Relaxed structures: Pm-3m KZnF3(100) on I-42m Cu2CdSnS4(001)

2 cells of KZnF3(100) on 1 of Cu2CdSnS4(001), with [01-1] along [100]; the film is strained by −2.6% and −2.6% in the plane and +2.3% along its normal. The learned potential PET-MAD placed the film on the substrate, for up to three pairs of terminations. DFT then relaxed up to 6 Å on each side of the interface, with the rest of the substrate held and the rest of the film rigid, and the same atoms of each slab alone.

The interface (5 Cd, 10 Cu, 30 F, 10 K, 20 S, 5 Sn and 10 Zn atoms), relaxed in r2SCAN+rVV10:
90
Lattice="5.559 0 0 0 5.559 0 0 0 60.48" pbc="T T F"
Cu 0.001 2.786 7.241
S 4.006 1.345 7.321
S 1.565 4.215 7.321
Cd 0.002 0 8.826
Sn 2.784 2.78 8.855
S 1.438 1.434 10.383
S 4.131 4.121 10.382
Cu 0.003 2.775 11.557
Cu 2.784 5.553 11.554
S 4.217 1.342 12.755
S 1.342 4.217 12.755
Sn 0 0 14.274
Cd 2.78 2.78 14.274
S 1.342 1.342 15.794
S 4.217 4.217 15.794
Cu 2.78 0 16.988
Cu 0 2.78 16.988
S 4.122 1.437 18.183
S 1.437 4.122 18.183
Cd 0 0 19.703
Sn 2.78 2.78 19.703
S 1.437 1.437 21.222
S 4.122 4.122 21.222
Cu 2.78 0 22.417
Cu 0 2.78 22.417
S 4.217 1.342 23.611
S 1.342 4.217 23.611
Sn 0 0 25.131
Cd 2.78 2.78 25.131
S 1.342 1.342 26.651
S 4.217 4.217 26.651
Cu 0.001 2.78 27.841
Cu 2.779 5.558 27.841
S 4.117 1.445 29.024
S 1.441 4.115 29.026
Cd 0 0.003 30.538
Sn 2.78 2.78 30.566
S 1.556 1.308 32.063
S 4.017 4.241 32.063
Cu 0.006 2.773 32.357
F 0.007 2.774 34.581
F 0.007 5.555 34.618
Zn 1.422 1.364 34.742
Zn 4.151 4.186 34.742
F 2.787 2.775 34.794
F 2.786 5.554 34.889
F 1.313 1.413 36.768
K 4.171 1.385 36.752
F 4.26 4.138 36.768
K 1.402 4.163 36.753
F 5.532 0.032 38.84
Zn 1.394 1.388 38.826
F 2.822 2.742 38.799
Zn 4.181 4.165 38.826
F 2.754 5.522 38.782
F 0.044 2.812 38.86
F 1.399 1.388 40.876
K 4.178 1.388 40.876
K 1.399 4.168 40.876
F 4.178 4.168 40.876
Zn 1.399 1.388 42.94
F 0.009 2.778 42.94
F 2.788 2.778 42.94
Zn 4.178 4.168 42.94
F 0.009 5.558 42.94
F 2.788 5.558 42.94
F 1.399 1.388 45.003
K 4.178 1.388 45.003
K 1.399 4.168 45.003
F 4.178 4.168 45.003
Zn 1.399 1.388 47.067
F 0.009 2.778 47.067
F 2.788 2.778 47.067
Zn 4.178 4.168 47.067
F 0.009 5.558 47.067
F 2.788 5.558 47.067
F 1.398 1.388 49.124
K 4.176 1.386 49.101
K 1.397 4.166 49.101
F 4.177 4.168 49.124
F 2.788 0.001 51.156
Zn 1.396 1.389 51.196
F 0.008 2.78 51.156
F 2.788 2.777 51.156
Zn 4.176 4.168 51.196
F 0.009 5.556 51.156
K 4.177 1.391 53.098
K 1.398 4.17 53.098
F 1.395 1.389 53.231
F 4.174 4.169 53.231

The strained slab of Pm-3m KZnF3(100) alone (30 F, 10 K and 10 Zn atoms), relaxed in r2SCAN+rVV10:
50
Lattice="5.559 0 0 0 5.559 0 0 0 32" pbc="T T F"
F 0.007 0.006 6.725
F 2.785 0.004 6.718
F 0.011 2.787 6.716
F 2.787 2.786 6.715
Zn 1.399 1.396 6.803
Zn 4.177 4.173 6.805
K 1.395 4.18 8.738
F 1.404 1.395 8.82
K 4.184 1.395 8.75
F 4.173 4.167 8.819
F 5.468 0.099 10.862
Zn 1.399 1.389 10.877
F 2.892 2.676 10.872
F 0.109 2.882 10.867
Zn 4.177 4.17 10.876
F 2.686 5.458 10.867
F 1.401 1.388 12.929
K 4.18 1.388 12.929
K 1.401 4.168 12.929
F 4.18 4.168 12.929
Zn 1.401 1.388 14.993
F 0.011 2.778 14.993
F 2.79 2.778 14.993
Zn 4.18 4.168 14.993
F 0.011 5.557 14.993
F 2.79 5.557 14.993
F 1.401 1.388 17.057
K 4.18 1.388 17.057
K 1.401 4.168 17.057
F 4.18 4.168 17.057
Zn 1.401 1.388 19.121
F 0.011 2.778 19.121
F 2.79 2.778 19.121
Zn 4.18 4.168 19.121
F 0.011 5.557 19.121
F 2.79 5.557 19.121
F 1.399 1.388 21.177
K 4.178 1.386 21.154
K 1.399 4.166 21.154
F 4.179 4.168 21.177
F 2.79 0.001 23.209
Zn 1.398 1.389 23.249
F 0.01 2.78 23.209
F 2.79 2.777 23.209
Zn 4.178 4.168 23.249
F 0.011 5.556 23.209
K 4.179 1.391 25.152
K 1.4 4.17 25.152
F 1.397 1.389 25.285
F 4.176 4.169 25.285

The interface (5 Cd, 10 Cu, 30 F, 10 K, 20 S, 5 Sn and 10 Zn atoms), relaxed in r2SCAN+rVV10:
90
Lattice="5.559 0 0 0 5.559 0 0 0 60.48" pbc="T T F"
Cu 0.001 2.786 7.18
S 4.006 1.345 7.259
S 1.565 4.215 7.259
Cd 0.002 0 8.765
Sn 2.784 2.78 8.794
S 1.438 1.434 10.321
S 4.131 4.121 10.321
Cu 0.003 2.775 11.496
Cu 2.784 5.553 11.493
S 4.217 1.342 12.693
S 1.342 4.217 12.693
Sn 0 0 14.213
Cd 2.78 2.78 14.213
S 1.342 1.342 15.732
S 4.217 4.217 15.732
Cu 2.78 0 16.927
Cu 0 2.78 16.927
S 4.122 1.437 18.121
S 1.437 4.122 18.121
Cd 0 0 19.641
Sn 2.78 2.78 19.641
S 1.437 1.437 21.161
S 4.122 4.122 21.161
Cu 2.78 0 22.355
Cu 0 2.78 22.355
S 4.217 1.342 23.549
S 1.342 4.217 23.549
Sn 0 0 25.069
Cd 2.78 2.78 25.069
S 1.342 1.342 26.589
S 4.217 4.217 26.589
Cu 5.558 2.779 27.778
Cu 2.779 5.558 27.78
S 4.13 1.431 28.966
S 1.429 4.125 28.966
Sn 2.779 2.777 30.475
Cd 5.557 5.556 30.51
S 1.557 1.348 32.02
S 4.004 4.201 32.022
Cu 5.558 2.772 32.466
F 5.554 2.761 34.688
F 2.776 5.541 34.818
K 2.777 2.761 34.86
K 5.556 5.542 34.867
F 1.395 1.397 36.831
F 4.195 1.359 36.828
Zn 5.556 2.76 36.807
F 4.157 4.124 36.832
F 1.358 4.161 36.826
Zn 2.776 5.54 36.793
K 2.777 2.761 38.879
F 5.556 2.76 38.871
F 2.776 5.539 38.856
K 5.556 5.538 38.878
F 1.387 1.37 40.916
F 4.166 1.37 40.916
Zn 5.556 2.76 40.916
F 1.387 4.149 40.916
F 4.166 4.149 40.916
Zn 2.777 5.539 40.916
K 2.777 2.76 42.98
F 5.556 2.76 42.98
F 2.777 5.539 42.98
K 5.556 5.539 42.98
F 1.387 1.37 45.044
F 4.166 1.37 45.044
Zn 5.556 2.76 45.044
F 1.387 4.149 45.044
F 4.166 4.149 45.044
Zn 2.777 5.539 45.044
K 2.777 2.76 47.108
F 5.556 2.76 47.108
F 2.777 5.539 47.108
K 5.556 5.539 47.108
F 1.387 1.371 49.164
F 4.167 1.371 49.165
Zn 5.555 2.76 49.158
F 1.387 4.15 49.165
F 4.166 4.151 49.164
Zn 2.776 5.54 49.158
F 5.555 2.761 51.211
F 2.775 5.54 51.211
K 2.775 2.76 51.27
K 5.554 5.54 51.27
Zn 5.554 2.762 53.226
Zn 2.774 5.542 53.226
F 1.385 1.373 53.308
F 4.164 1.373 53.308
F 1.385 4.152 53.308
F 4.164 4.152 53.308

The strained slab of Pm-3m KZnF3(100) alone (30 F, 10 K and 10 Zn atoms), relaxed in r2SCAN+rVV10:
50
Lattice="5.559 0 0 0 5.559 0 0 0 32" pbc="T T F"
F 5.554 2.755 6.723
F 2.774 5.535 6.723
K 2.776 2.756 6.856
K 5.555 5.536 6.856
F 1.387 1.365 8.796
F 4.167 1.363 8.796
Zn 5.555 2.754 8.758
F 1.387 4.143 8.796
F 4.166 4.145 8.796
Zn 2.775 5.534 8.758
F 5.556 2.754 10.828
F 2.776 5.534 10.828
K 2.777 2.754 10.851
K 5.557 5.534 10.851
F 1.387 1.364 12.885
F 4.167 1.364 12.885
Zn 5.556 2.754 12.885
F 1.387 4.144 12.885
F 4.167 4.144 12.885
Zn 2.777 5.533 12.885
K 2.777 2.754 14.949
F 5.556 2.754 14.949
F 2.777 5.533 14.949
K 5.556 5.533 14.949
F 1.387 1.364 17.013
F 4.167 1.364 17.013
Zn 5.556 2.754 17.013
F 1.387 4.144 17.013
F 4.167 4.144 17.013
Zn 2.777 5.533 17.013
K 2.777 2.754 19.077
F 5.556 2.754 19.077
F 2.777 5.533 19.077
K 5.556 5.533 19.077
F 1.387 1.365 21.133
F 4.167 1.365 21.133
Zn 5.556 2.755 21.126
F 1.387 4.144 21.133
F 4.166 4.145 21.133
Zn 2.776 5.534 21.126
K 2.775 2.755 23.239
F 5.555 2.755 23.18
F 2.776 5.534 23.18
K 5.554 5.534 23.239
Zn 5.554 2.756 25.195
Zn 2.775 5.536 25.195
F 1.385 1.367 25.277
F 4.164 1.367 25.277
F 1.385 4.146 25.277
F 4.164 4.146 25.277
